Relaxed structures from a DFT study of an adatom of H on the Se face on free-standing monolayer MoSSe (Janus 2H)

They can include metastable forms and reference structures, such as a clean host or a free molecule. Learned potentials proposed many of the starting structures, and made any amorphous part.

A slab (HMo36S36Se36, charge -1), relaxed in r2SCAN+rVV10:
109
Lattice="19.4219 0 0 -9.7109 16.8198 0 0 0 19" pbc="T T F"
H 9.297 15.189 7.27
Se 8.183 15.835 8.253
Se -0.011 1.888 8.438
Se -6.457 13.073 8.446
Se 6.452 13.083 8.439
Se 9.728 13.062 8.425
Se -8.067 15.881 8.425
Se 16.18 1.827 8.508
Se 3.242 1.865 8.455
Se 6.48 1.868 8.473
Se 9.719 1.869 8.486
Se 12.955 1.865 8.505
Se -1.63 4.666 8.473
Se 1.615 4.674 8.459
Se 4.858 4.671 8.466
Se 8.097 4.67 8.477
Se 11.334 4.666 8.486
Se 14.568 4.66 8.486
Se -3.238 7.47 8.473
Se -0.003 7.477 8.462
Se 3.237 7.476 8.463
Se 6.476 7.475 8.466
Se 9.715 7.471 8.473
Se 12.952 7.468 8.476
Se -4.85 10.273 8.466
Se -1.616 10.278 8.467
Se 1.617 10.281 8.462
Se 4.852 10.281 8.459
Se 8.099 10.277 8.456
Se 11.337 10.271 8.46
Se -3.229 13.08 8.466
Se 0.005 13.086 8.473
Se 3.238 13.095 8.473
Se -4.845 15.884 8.459
Se -1.61 15.886 8.476
Se 1.63 15.891 8.486
Se 4.89 15.911 8.509
Mo 1.618 2.796 10.139
Mo -6.47 11.213 10.149
Mo 6.481 11.218 10.139
Mo 9.718 11.21 10.15
Mo -8.086 14.013 10.118
Mo -4.853 14.014 10.148
Mo 8.109 14.042 10.079
Mo -6.467 16.815 10.149
Mo 9.697 16.793 10.078
Mo 4.853 2.801 10.155
Mo 8.092 2.802 10.168
Mo 11.329 2.804 10.183
Mo 14.569 2.81 10.193
Mo 17.794 2.802 10.163
Mo -3.237 5.609 10.169
Mo -0.003 5.609 10.153
Mo 3.235 5.606 10.152
Mo 6.473 5.607 10.159
Mo 9.712 5.608 10.169
Mo 12.951 5.608 10.173
Mo -4.853 8.411 10.162
Mo -1.617 8.411 10.157
Mo 1.618 8.411 10.152
Mo 4.855 8.412 10.152
Mo 8.094 8.413 10.155
Mo 11.334 8.411 10.16
Mo -3.234 11.212 10.156
Mo 0 11.212 10.157
Mo 3.234 11.215 10.153
Mo -1.617 14.014 10.162
Mo 1.617 14.015 10.169
Mo 4.853 14.025 10.163
Mo -3.236 16.816 10.16
Mo 0.001 16.817 10.173
Mo 3.233 16.815 10.193
Mo 16.164 0.014 10.271
S 0.002 1.839 11.644
S 6.501 13.095 11.645
S 9.703 13.103 11.639
S -8.114 15.883 11.638
S 3.227 1.864 11.67
S 6.467 1.866 11.683
S 9.705 1.867 11.697
S 12.946 1.87 11.71
S 16.193 1.9 11.73
S -1.611 4.673 11.684
S 1.614 4.661 11.667
S 4.85 4.671 11.677
S 8.088 4.675 11.688
S 11.329 4.679 11.697
S 14.569 4.686 11.703
S -3.233 7.481 11.686
S 0.003 7.476 11.677
S 3.236 7.476 11.674
S 6.472 7.481 11.677
S 9.71 7.483 11.683
S 12.95 7.483 11.688
S -4.856 10.284 11.679
S -1.617 10.279 11.68
S 1.62 10.277 11.677
S 4.863 10.288 11.667
S 8.092 10.29 11.67
S 11.332 10.286 11.677
S -6.482 13.087 11.662
S -3.241 13.08 11.679
S -0.002 13.076 11.686
S 3.241 13.076 11.684
S -4.86 15.88 11.676
S -1.624 15.88 11.688
S 1.609 15.877 11.703
S 4.834 15.864 11.729
S 8.119 15.87 11.653

A slab (HMo36S36Se36, charge -1, net moment 2 μB), relaxed in r2SCAN+rVV10:
109
Lattice="19.4219 0 0 -9.7109 16.8198 0 0 0 19" pbc="T T F"
H 9.182 15.255 7.288
Se 8.155 15.85 8.282
Se 0 1.89 8.432
Se 6.455 13.072 8.432
Se 9.73 13.05 8.438
Se -8.055 15.885 8.438
Se 3.251 1.87 8.451
Se 6.484 1.868 8.469
Se 9.717 1.868 8.48
Se 12.949 1.869 8.493
Se 16.174 1.856 8.492
Se -1.624 4.672 8.463
Se 1.622 4.678 8.452
Se 4.863 4.672 8.461
Se 8.099 4.669 8.472
Se 11.333 4.667 8.48
Se 14.564 4.667 8.479
Se -3.237 7.472 8.469
Se -0.001 7.476 8.459
Se 3.239 7.475 8.457
Se 6.478 7.47 8.461
Se 9.717 7.468 8.469
Se 12.952 7.469 8.473
Se -4.849 10.274 8.466
Se -1.616 10.278 8.465
Se 1.618 10.279 8.459
Se 4.853 10.273 8.452
Se 8.098 10.267 8.451
Se 11.34 10.266 8.46
Se -6.459 13.074 8.451
Se -3.229 13.08 8.466
Se 0.003 13.084 8.469
Se 3.234 13.087 8.463
Se -4.838 15.883 8.459
Se -1.61 15.886 8.473
Se 1.622 15.89 8.479
Se 4.861 15.902 8.492
Mo 3.249 0 10.141
Mo -1.611 2.799 10.146
Mo 1.622 2.8 10.133
Mo 4.859 2.804 10.149
Mo 0.004 5.606 10.145
Mo 3.24 5.606 10.144
Mo 1.621 8.409 10.148
Mo 4.858 8.408 10.145
Mo 8.094 8.408 10.148
Mo -6.472 11.212 10.147
Mo 3.239 11.211 10.144
Mo 6.478 11.213 10.133
Mo 9.717 11.203 10.142
Mo -8.087 14.014 10.127
Mo -4.853 14.016 10.148
Mo 4.863 14.013 10.147
Mo 8.097 14.019 10.084
Mo -9.71 16.815 10.085
Mo 6.477 -0.001 10.158
Mo 16.145 0.022 10.234
Mo 8.094 2.803 10.162
Mo 11.329 2.804 10.176
Mo 14.565 2.813 10.179
Mo -3.236 5.607 10.161
Mo 6.477 5.605 10.155
Mo 9.713 5.606 10.163
Mo 12.95 5.607 10.167
Mo -4.852 8.409 10.158
Mo -1.615 8.409 10.152
Mo 11.332 8.409 10.158
Mo -3.233 11.211 10.156
Mo 0.003 11.212 10.152
Mo -1.616 14.014 10.158
Mo 1.619 14.016 10.161
Mo 0.001 16.818 10.168
Mo 3.228 16.816 10.178
S 0.008 1.846 11.639
S 6.499 13.088 11.639
S 9.699 13.093 11.636
S -8.107 15.891 11.637
S 8.108 15.877 11.62
S 3.235 1.867 11.662
S 6.471 1.87 11.677
S 9.706 1.867 11.69
S 12.947 1.869 11.697
S 16.191 1.897 11.711
S -1.607 4.667 11.669
S 1.621 4.665 11.66
S 4.853 4.672 11.67
S 8.091 4.673 11.681
S 11.329 4.678 11.69
S 14.569 4.684 11.692
S -3.23 7.478 11.678
S 0.005 7.472 11.668
S 3.241 7.473 11.666
S 6.474 7.478 11.67
S 9.709 7.479 11.677
S 12.951 7.48 11.682
S -4.856 10.281 11.674
S -1.613 10.276 11.674
S 1.625 10.277 11.668
S 4.862 10.281 11.66
S 8.093 10.282 11.662
S 11.331 10.284 11.671
S -6.48 13.085 11.662
S -3.238 13.082 11.674
S 0.001 13.076 11.678
S 3.247 13.074 11.669
S -4.859 15.883 11.671
S -1.621 15.88 11.682
S 1.61 15.878 11.692
S 4.834 15.867 11.712

A slab (HMo36S36Se36, charge -1), relaxed in HSE06:
109
Lattice="19.289 0 0 -9.6445 16.7047 0 0 0 19" pbc="T T F"
H 9.225 15.09 7.27
Se 8.134 15.721 8.237
Se -0.014 1.88 8.446
Se 6.402 12.993 8.446
Se 9.664 12.968 8.434
Se -8.007 15.772 8.434
Se 16.067 1.81 8.525
Se 3.221 1.854 8.462
Se 6.437 1.855 8.482
Se 9.653 1.855 8.497
Se 12.867 1.852 8.52
Se -1.62 4.636 8.482
Se 1.604 4.643 8.467
Se 4.825 4.64 8.474
Se 8.042 4.637 8.486
Se 11.257 4.633 8.497
Se 14.468 4.627 8.499
Se -3.216 7.419 8.484
Se -0.004 7.426 8.472
Se 3.214 7.425 8.471
Se 6.431 7.423 8.474
Se 9.649 7.419 8.482
Se 12.863 7.416 8.486
Se -4.816 10.202 8.476
Se -1.606 10.208 8.477
Se 1.604 10.211 8.472
Se 4.818 10.21 8.467
Se 8.042 10.204 8.462
Se 11.26 10.199 8.469
Se -6.411 12.982 8.455
Se -3.206 12.991 8.476
Se 0.004 12.997 8.484
Se 3.212 13.006 8.482
Se -4.81 15.775 8.469
Se -1.598 15.778 8.486
Se 1.62 15.783 8.499
Se 4.859 15.806 8.526
Mo 1.608 2.777 10.137
Mo -6.426 11.136 10.149
Mo 6.436 11.139 10.137
Mo 9.65 11.132 10.146
Mo -8.029 13.916 10.117
Mo -4.82 13.918 10.149
Mo 8.055 13.945 10.071
Mo -6.423 16.702 10.146
Mo 9.632 16.677 10.071
Mo 4.82 2.782 10.154
Mo 8.036 2.783 10.17
Mo 11.251 2.785 10.187
Mo 14.468 2.792 10.199
Mo 17.675 2.787 10.166
Mo -3.215 5.572 10.172
Mo -0.003 5.571 10.153
Mo 3.213 5.568 10.151
Mo 6.429 5.569 10.159
Mo 9.645 5.569 10.17
Mo 12.862 5.57 10.177
Mo -4.82 8.353 10.164
Mo -1.607 8.354 10.159
Mo 1.606 8.353 10.152
Mo 4.822 8.354 10.151
Mo 8.038 8.355 10.155
Mo 11.255 8.353 10.161
Mo -3.213 11.135 10.158
Mo -0.001 11.136 10.159
Mo 3.211 11.138 10.153
Mo -1.607 13.918 10.164
Mo 1.604 13.919 10.172
Mo 4.816 13.925 10.166
Mo -3.214 16.701 10.161
Mo -0.001 16.702 10.177
Mo 3.209 16.699 10.199
Mo 16.047 0.016 10.289
S 0.003 1.823 11.633
S 6.46 13.007 11.633
S 9.634 13.015 11.627
S -8.062 15.775 11.627
S 8.067 15.759 11.644
S 3.204 1.852 11.661
S 6.422 1.854 11.677
S 9.637 1.854 11.693
S 12.856 1.858 11.708
S 16.085 1.897 11.73
S -1.599 4.643 11.679
S 1.603 4.629 11.659
S 4.816 4.639 11.67
S 8.032 4.643 11.681
S 11.25 4.648 11.693
S 14.469 4.656 11.7
S -3.211 7.431 11.682
S 0.003 7.424 11.67
S 3.214 7.425 11.666
S 6.428 7.43 11.67
S 9.643 7.432 11.677
S 12.86 7.433 11.683
S -4.823 10.214 11.673
S -1.607 10.208 11.675
S 1.609 10.206 11.67
S 4.83 10.218 11.659
S 8.036 10.22 11.661
S 11.253 10.217 11.669
S -6.438 12.998 11.656
S -3.22 12.991 11.673
S -0.004 12.986 11.682
S 3.217 12.984 11.679
S 4.792 15.747 11.73
S -4.829 15.772 11.669
S -1.614 15.772 11.683
S 1.595 15.767 11.7

A slab (HMo36S36Se36, charge -2, net moment 1 μB), relaxed in r2SCAN+rVV10:
109
Lattice="19.4219 0 0 -9.7109 16.8198 0 0 0 19" pbc="T T F"
H 9.302 15.193 7.268
Se 8.18 15.838 8.258
Se -0.011 1.889 8.446
Se 6.454 13.085 8.446
Se 9.728 13.065 8.432
Se -8.067 15.883 8.433
Se 16.18 1.83 8.51
Se 3.243 1.867 8.465
Se 6.48 1.87 8.484
Se 9.72 1.871 8.496
Se 12.956 1.867 8.512
Se -1.628 4.667 8.48
Se 1.616 4.676 8.467
Se 4.859 4.673 8.477
Se 8.098 4.672 8.488
Se 11.334 4.668 8.495
Se 14.568 4.662 8.494
Se -3.238 7.472 8.483
Se -0.003 7.478 8.471
Se 3.238 7.478 8.472
Se 6.478 7.477 8.477
Se 9.716 7.474 8.484
Se 12.951 7.47 8.487
Se -4.85 10.275 8.478
Se -1.616 10.28 8.477
Se 1.617 10.284 8.471
Se 4.854 10.283 8.467
Se 8.1 10.279 8.466
Se 11.337 10.273 8.47
Se -6.457 13.075 8.457
Se -3.228 13.083 8.478
Se 0.005 13.089 8.483
Se 3.238 13.098 8.481
Se -4.845 15.887 8.47
Se -1.609 15.889 8.487
Se 1.631 15.893 8.494
Se 4.89 15.913 8.51
Mo 1.619 2.798 10.146
Mo 6.48 11.22 10.146
Mo -8.089 14.016 10.125
Mo 8.11 14.049 10.083
Mo 9.694 16.792 10.083
Mo 3.243 -0.001 10.158
Mo 9.715 0 10.18
Mo 4.853 2.803 10.163
Mo 8.094 2.805 10.178
Mo 11.33 2.806 10.191
Mo 14.573 2.809 10.196
Mo 17.791 2.801 10.168
Mo -3.235 5.608 10.177
Mo -0.001 5.609 10.158
Mo 3.234 5.607 10.159
Mo 6.475 5.61 10.169
Mo 9.713 5.609 10.176
Mo 12.951 5.608 10.181
Mo -4.853 8.411 10.17
Mo -1.616 8.412 10.165
Mo 1.618 8.413 10.16
Mo 4.856 8.416 10.158
Mo 8.094 8.417 10.164
Mo 11.334 8.415 10.171
Mo -6.472 11.215 10.158
Mo -3.233 11.214 10.167
Mo 0.002 11.215 10.164
Mo 3.238 11.217 10.159
Mo 9.719 11.214 10.157
Mo -4.853 14.019 10.157
Mo -1.616 14.018 10.171
Mo 1.619 14.02 10.177
Mo 4.855 14.032 10.167
Mo -3.236 16.818 10.171
Mo 3.237 16.815 10.197
Mo 16.167 0.014 10.27
S 0 1.839 11.646
S 6.501 13.101 11.646
S 9.7 13.106 11.644
S -8.117 15.887 11.643
S 3.227 1.867 11.676
S 6.467 1.87 11.689
S 9.707 1.868 11.703
S 12.95 1.871 11.712
S 16.193 1.897 11.732
S -1.608 4.671 11.687
S 1.614 4.664 11.672
S 4.849 4.672 11.682
S 8.091 4.677 11.694
S 11.329 4.681 11.703
S 14.57 4.683 11.707
S -3.232 7.482 11.691
S 0.003 7.475 11.681
S 3.239 7.479 11.678
S 6.472 7.485 11.683
S 9.71 7.484 11.69
S 12.952 7.483 11.694
S -4.856 10.284 11.685
S -1.614 10.28 11.686
S 1.622 10.281 11.681
S 4.863 10.29 11.672
S 8.093 10.294 11.675
S 11.331 10.291 11.683
S -6.482 13.091 11.668
S -3.241 13.084 11.685
S 0 13.078 11.691
S 3.246 13.079 11.686
S -4.862 15.882 11.683
S -1.62 15.884 11.694
S 1.612 15.881 11.707
S 4.838 15.867 11.732
S 8.119 15.874 11.657

A slab (HMo36S36Se36, charge -2, net moment 1 μB), relaxed in r2SCAN+rVV10:
109
Lattice="19.4219 0 0 -9.7109 16.8198 0 0 0 19" pbc="T T F"
H 10.128 15.191 7.265
Se -8.176 15.836 8.254
Se 0.014 1.887 8.446
Se -6.451 13.084 8.446
Se 9.697 13.063 8.43
Se 8.069 15.882 8.43
Se 3.244 1.827 8.513
Se 6.467 1.865 8.516
Se 9.703 1.869 8.496
Se 12.943 1.868 8.483
Se 16.181 1.865 8.463
Se -1.614 4.674 8.467
Se 1.631 4.665 8.482
Se 4.855 4.659 8.496
Se 8.089 4.665 8.496
Se 11.325 4.67 8.488
Se 14.565 4.671 8.476
Se -3.236 7.476 8.472
Se 0.004 7.476 8.472
Se 3.239 7.469 8.483
Se 6.472 7.467 8.486
Se 9.708 7.471 8.484
Se 12.947 7.475 8.477
Se -4.852 10.282 8.468
Se -1.616 10.282 8.472
Se 1.617 10.278 8.477
Se 4.851 10.272 8.476
Se 8.087 10.271 8.468
Se 11.325 10.277 8.464
Se -3.237 13.096 8.482
Se -0.005 13.087 8.483
Se 3.229 13.081 8.476
Se 6.459 13.073 8.453
Se -4.888 15.912 8.513
Se -1.63 15.891 8.496
Se 1.61 15.887 8.486
Se 4.846 15.885 8.467
Mo 17.805 2.796 10.145
Mo 12.943 11.218 10.146
Mo -8.109 14.049 10.082
Mo 8.09 14.015 10.122
Mo -9.691 16.789 10.081
Mo 9.709 -0.001 10.181
Mo 1.632 2.799 10.169
Mo 4.85 2.808 10.2
Mo 8.094 2.804 10.193
Mo 11.33 2.802 10.176
Mo 14.571 2.8 10.162
Mo -3.232 5.605 10.158
Mo 0.002 5.606 10.159
Mo 3.238 5.606 10.178
Mo 6.472 5.605 10.182
Mo 9.71 5.607 10.176
Mo 12.949 5.607 10.169
Mo -4.854 8.415 10.159
Mo -1.617 8.411 10.161
Mo 1.618 8.41 10.165
Mo 4.854 8.409 10.17
Mo 8.09 8.413 10.169
Mo 11.329 8.415 10.163
Mo -3.236 11.215 10.16
Mo 0 11.213 10.165
Mo 3.235 11.212 10.166
Mo 6.474 11.213 10.154
Mo 9.706 11.212 10.155
Mo -4.852 14.03 10.17
Mo -1.618 14.018 10.178
Mo 1.617 14.015 10.17
Mo 4.855 14.016 10.154
Mo -3.236 16.812 10.2
Mo 3.238 16.816 10.169
Mo 6.47 16.816 10.154
Mo 3.257 0.011 10.274
S 0.001 1.836 11.645
S -6.502 13.099 11.646
S 9.723 13.104 11.641
S 8.118 15.885 11.64
S 3.229 1.896 11.735
S 6.474 1.869 11.715
S 9.718 1.866 11.704
S 12.957 1.867 11.688
S 16.197 1.863 11.674
S -1.613 4.661 11.672
S 1.61 4.669 11.688
S 4.854 4.682 11.709
S 8.094 4.679 11.704
S 11.333 4.674 11.693
S 14.575 4.67 11.682
S -3.237 7.475 11.678
S -0.001 7.473 11.681
S 3.234 7.481 11.692
S 6.472 7.481 11.693
S 9.714 7.483 11.688
S 12.951 7.483 11.682
S -4.862 10.289 11.673
S -1.621 10.279 11.682
S 1.617 10.278 11.685
S 4.859 10.283 11.683
S 8.092 10.29 11.681
S 11.33 10.292 11.674
S -3.244 13.076 11.688
S 0.003 13.076 11.692
S 3.243 13.083 11.682
S 6.485 13.088 11.664
S -8.118 15.871 11.658
S -4.836 15.865 11.735
S -1.61 15.879 11.709
S 1.623 15.881 11.693
S 4.865 15.879 11.68

A slab (HMo36S36Se36, net moment 1 μB), relaxed in r2SCAN+rVV10:
109
Lattice="19.4219 0 0 -9.7109 16.8198 0 0 0 19" pbc="T T F"
Se -0.002 1.873 7.895
Se 3.225 1.87 7.894
Se 6.471 1.868 7.886
Se 9.715 1.868 7.886
Se 12.961 1.87 7.893
Se 16.188 1.873 7.895
Se -1.618 4.715 7.859
Se 1.614 4.676 7.889
Se 4.851 4.667 7.887
Se 8.093 4.666 7.884
Se 11.335 4.667 7.887
Se 14.573 4.676 7.889
Se -3.238 7.491 7.883
Se 0.003 7.491 7.883
Se 3.235 7.473 7.883
Se 6.474 7.465 7.883
Se 9.713 7.465 7.883
Se 12.952 7.473 7.883
Se -4.855 10.286 7.88
Se -1.618 10.291 7.879
Se 1.62 10.286 7.88
Se 4.853 10.268 7.882
Se 8.093 10.263 7.882
Se 11.333 10.268 7.882
Se -6.476 13.083 7.884
Se -3.237 13.089 7.882
Se 0.002 13.09 7.882
Se 3.241 13.083 7.884
Se 6.47 13.058 7.884
Se 9.717 13.058 7.884
Se 8.093 15.822 7.873
Se -8.099 15.883 7.884
Se -4.861 15.889 7.888
Se -1.617 15.89 7.884
Se 1.626 15.889 7.888
Se 4.864 15.883 7.884
Mo 6.473 0.001 9.576
Mo 9.714 0.001 9.576
H 17.808 0.892 9.565
Mo 1.618 2.815 9.586
Mo 4.854 2.8 9.578
Mo 8.093 2.8 9.576
Mo 11.333 2.8 9.578
Mo 14.569 2.815 9.586
Mo -1.618 2.929 9.604
Mo -3.23 5.628 9.577
Mo -0.005 5.628 9.577
Mo 3.234 5.608 9.577
Mo 6.474 5.599 9.575
Mo 9.712 5.599 9.575
Mo 12.953 5.608 9.577
Mo -4.857 8.421 9.573
Mo -1.618 8.426 9.572
Mo 1.621 8.421 9.573
Mo 4.855 8.402 9.573
Mo 8.093 8.398 9.574
Mo 11.331 8.402 9.573
Mo -6.474 11.212 9.573
Mo -3.237 11.221 9.571
Mo 0.002 11.221 9.571
Mo 3.239 11.212 9.573
Mo 6.472 11.194 9.574
Mo 9.715 11.194 9.574
Mo -4.857 14.018 9.574
Mo -1.617 14.022 9.573
Mo 1.622 14.019 9.574
Mo 4.86 14.012 9.577
Mo 8.094 13.973 9.581
Mo 11.327 14.012 9.577
Mo -6.484 16.814 9.581
Mo 3.249 16.815 9.581
Mo 6.485 16.765 9.592
Mo 9.702 16.763 9.592
S 0.009 1.875 11.117
S 3.233 1.868 11.103
S 6.474 1.867 11.1
S 9.713 1.867 11.1
S 12.954 1.868 11.103
S 16.177 1.875 11.117
S -1.618 4.743 11.141
S 1.615 4.684 11.1
S 4.853 4.669 11.098
S 8.093 4.667 11.099
S 11.333 4.67 11.098
S 14.572 4.684 11.1
S -3.238 7.498 11.097
S 0.003 7.498 11.097
S 3.235 7.477 11.097
S 6.474 7.467 11.097
S 9.713 7.467 11.097
S 12.951 7.477 11.097
S -4.854 10.287 11.096
S -1.618 10.292 11.095
S 1.619 10.287 11.096
S 4.853 10.268 11.097
S 8.093 10.263 11.097
S 11.334 10.268 11.097
S -6.473 13.079 11.097
S -3.236 13.087 11.096
S 0.001 13.087 11.096
S 3.238 13.08 11.097
S 6.467 13.054 11.1
S 9.72 13.054 11.1
S 8.093 15.805 11.14
S -8.089 15.871 11.115
S -4.857 15.885 11.098
S -1.617 15.887 11.098
S 1.622 15.885 11.098
S 4.854 15.872 11.115

A slab (HMo36S36Se36, net moment 1 μB), relaxed in HSE06:
109
Lattice="19.289 0 0 -9.6445 16.7047 0 0 0 19" pbc="T T F"
Se -0.018 1.858 7.914
Se 3.196 1.857 7.901
Se 6.425 1.856 7.894
Se 9.651 1.856 7.894
Se 12.879 1.857 7.901
Se 16.093 1.857 7.913
Se 1.598 4.643 7.899
Se 4.815 4.633 7.895
Se 8.038 4.632 7.892
Se 11.26 4.634 7.895
Se 14.477 4.643 7.898
Se -1.607 4.71 7.855
Se 3.212 7.421 7.889
Se 6.428 7.411 7.89
Se 9.647 7.411 7.89
Se 12.864 7.421 7.889
Se -3.218 7.451 7.888
Se 0.005 7.451 7.888
Se -4.823 10.219 7.886
Se -1.607 10.227 7.885
Se 1.609 10.219 7.886
Se 4.819 10.195 7.887
Se 8.038 10.188 7.889
Se 11.257 10.195 7.887
Se -6.431 12.993 7.89
Se -3.216 13.004 7.888
Se 0.002 13.004 7.888
Se 3.218 12.993 7.889
Se 6.423 12.962 7.889
Se 9.653 12.962 7.89
Se 8.038 15.7 7.879
Se -8.045 15.771 7.889
Se -4.831 15.783 7.896
Se -1.607 15.784 7.892
Se 1.617 15.783 7.895
Se 4.832 15.771 7.888
Mo 6.427 0.003 9.576
Mo 9.648 0.003 9.575
H 17.682 0.824 9.561
Mo 1.602 2.793 9.587
Mo 4.816 2.779 9.578
Mo 8.038 2.78 9.576
Mo 11.259 2.779 9.578
Mo 14.473 2.793 9.586
Mo -1.607 2.957 9.604
Mo -3.208 5.604 9.576
Mo -0.006 5.604 9.576
Mo 3.209 5.57 9.576
Mo 6.428 5.559 9.574
Mo 9.647 5.559 9.574
Mo 12.866 5.57 9.576
Mo 4.821 8.343 9.572
Mo 8.038 8.337 9.572
Mo 11.255 8.343 9.572
Mo -4.825 8.369 9.571
Mo -1.607 8.378 9.569
Mo 1.612 8.369 9.571
Mo -6.431 11.136 9.571
Mo -3.215 11.15 9.569
Mo 0.002 11.149 9.569
Mo 3.217 11.136 9.57
Mo 6.426 11.113 9.572
Mo 9.649 11.113 9.572
Mo -4.825 13.924 9.573
Mo -1.607 13.929 9.572
Mo 1.612 13.924 9.573
Mo 4.825 13.912 9.575
Mo 8.038 13.865 9.577
Mo 11.25 13.912 9.575
Mo 6.442 16.635 9.591
Mo 9.633 16.636 9.591
Mo -6.446 16.7 9.581
Mo 3.232 16.7 9.58
S -0.008 1.859 11.099
S 3.205 1.855 11.097
S 6.428 1.855 11.093
S 9.648 1.855 11.093
S 12.87 1.855 11.096
S 16.083 1.859 11.099
S 4.817 4.637 11.09
S 8.038 4.634 11.091
S 11.258 4.637 11.09
S -1.607 4.743 11.145
S 1.599 4.653 11.091
S 14.476 4.653 11.091
S 3.212 7.427 11.089
S 6.428 7.414 11.088
S 9.647 7.414 11.088
S 12.864 7.426 11.089
S -3.217 7.458 11.088
S 0.004 7.459 11.088
S -4.822 10.221 11.087
S -1.607 10.228 11.087
S 1.608 10.221 11.087
S 4.818 10.195 11.088
S 8.038 10.188 11.087
S 11.258 10.195 11.088
S -6.429 12.989 11.089
S -3.215 13.001 11.088
S 0.001 13.001 11.087
S 3.216 12.989 11.088
S 6.421 12.957 11.091
S 9.654 12.957 11.091
S 8.037 15.678 11.132
S -8.035 15.758 11.11
S -4.827 15.778 11.09
S -1.607 15.781 11.09
S 1.613 15.778 11.09
S 4.821 15.758 11.11

A slab (HMo36S36Se36, charge +1), relaxed in HSE06:
109
Lattice="19.289 0 0 -9.6445 16.7047 0 0 0 19" pbc="T T F"
H 8.055 15.767 7.228
Se 0.027 1.881 8.554
Se 3.24 1.857 8.565
Se 6.445 1.852 8.568
Se 9.651 1.852 8.568
Se 12.856 1.858 8.564
Se 16.069 1.881 8.553
Se -1.596 4.64 8.569
Se 1.625 4.648 8.565
Se 4.837 4.637 8.568
Se 8.048 4.634 8.57
Se 11.259 4.637 8.568
Se 14.471 4.648 8.565
Se -3.204 7.421 8.571
Se 0.011 7.421 8.571
Se 3.225 7.418 8.57
Se 6.44 7.413 8.568
Se 9.656 7.413 8.568
Se 12.871 7.419 8.57
Se -4.809 10.201 8.571
Se -1.597 10.202 8.574
Se 1.616 10.201 8.571
Se 4.825 10.189 8.565
Se 8.048 10.186 8.565
Se 11.271 10.189 8.566
Se -6.414 12.983 8.57
Se -3.202 12.985 8.571
Se 0.008 12.985 8.571
Se 3.22 12.983 8.569
Se 6.422 12.957 8.554
Se 9.675 12.957 8.554
Se -7.991 15.769 8.554
Se -4.796 15.77 8.566
Se -1.597 15.77 8.57
Se 1.603 15.77 8.565
Se 4.798 15.769 8.553
Se 8.049 15.77 8.701
Mo 0.068 0.027 10.237
Mo 16.028 0.027 10.236
Mo -1.597 2.772 10.245
Mo 1.624 2.789 10.245
Mo 14.471 2.789 10.244
Mo 6.434 11.12 10.245
Mo 9.662 11.119 10.246
Mo 8.048 13.848 10.237
Mo -8.031 13.917 10.246
Mo 4.838 13.918 10.245
Mo -6.406 16.698 10.246
Mo 3.213 16.698 10.244
Mo 4.839 2.781 10.251
Mo 8.048 2.779 10.254
Mo 11.257 2.781 10.251
Mo -3.207 5.563 10.251
Mo 0.014 5.562 10.252
Mo 3.23 5.564 10.253
Mo 6.442 5.561 10.254
Mo 9.654 5.561 10.254
Mo 12.866 5.564 10.253
Mo -4.812 8.346 10.255
Mo -1.596 8.345 10.256
Mo 1.619 8.346 10.254
Mo 4.834 8.342 10.253
Mo 8.048 8.339 10.251
Mo 11.262 8.342 10.253
Mo -6.42 11.127 10.253
Mo -3.205 11.131 10.256
Mo 0.012 11.131 10.256
Mo 3.227 11.127 10.252
Mo -4.809 13.917 10.253
Mo -1.596 13.915 10.255
Mo 1.616 13.917 10.251
Mo -3.2 16.701 10.253
Mo 0.008 16.701 10.253
S 8.048 15.771 11.703
S 0.024 1.859 11.766
S 3.231 1.853 11.762
S 6.443 1.852 11.771
S 9.654 1.852 11.77
S 12.865 1.853 11.761
S 16.071 1.859 11.765
S -1.597 4.629 11.763
S 1.623 4.637 11.768
S 4.836 4.635 11.771
S 8.048 4.634 11.771
S 11.26 4.634 11.77
S 14.473 4.637 11.768
S -3.205 7.416 11.771
S 0.012 7.416 11.771
S 3.227 7.417 11.771
S 6.441 7.415 11.771
S 9.654 7.415 11.771
S 12.869 7.417 11.771
S -4.813 10.202 11.771
S -1.596 10.202 11.772
S 1.62 10.202 11.771
S 4.833 10.197 11.768
S 8.048 10.196 11.762
S 11.263 10.196 11.769
S -6.423 12.989 11.764
S -3.205 12.988 11.771
S 0.012 12.988 11.771
S 3.23 12.989 11.763
S 6.439 12.97 11.766
S 9.657 12.97 11.766
S -8.011 15.778 11.766
S -4.806 15.773 11.769
S -1.596 15.772 11.771
S 1.613 15.773 11.768
S 4.818 15.778 11.765
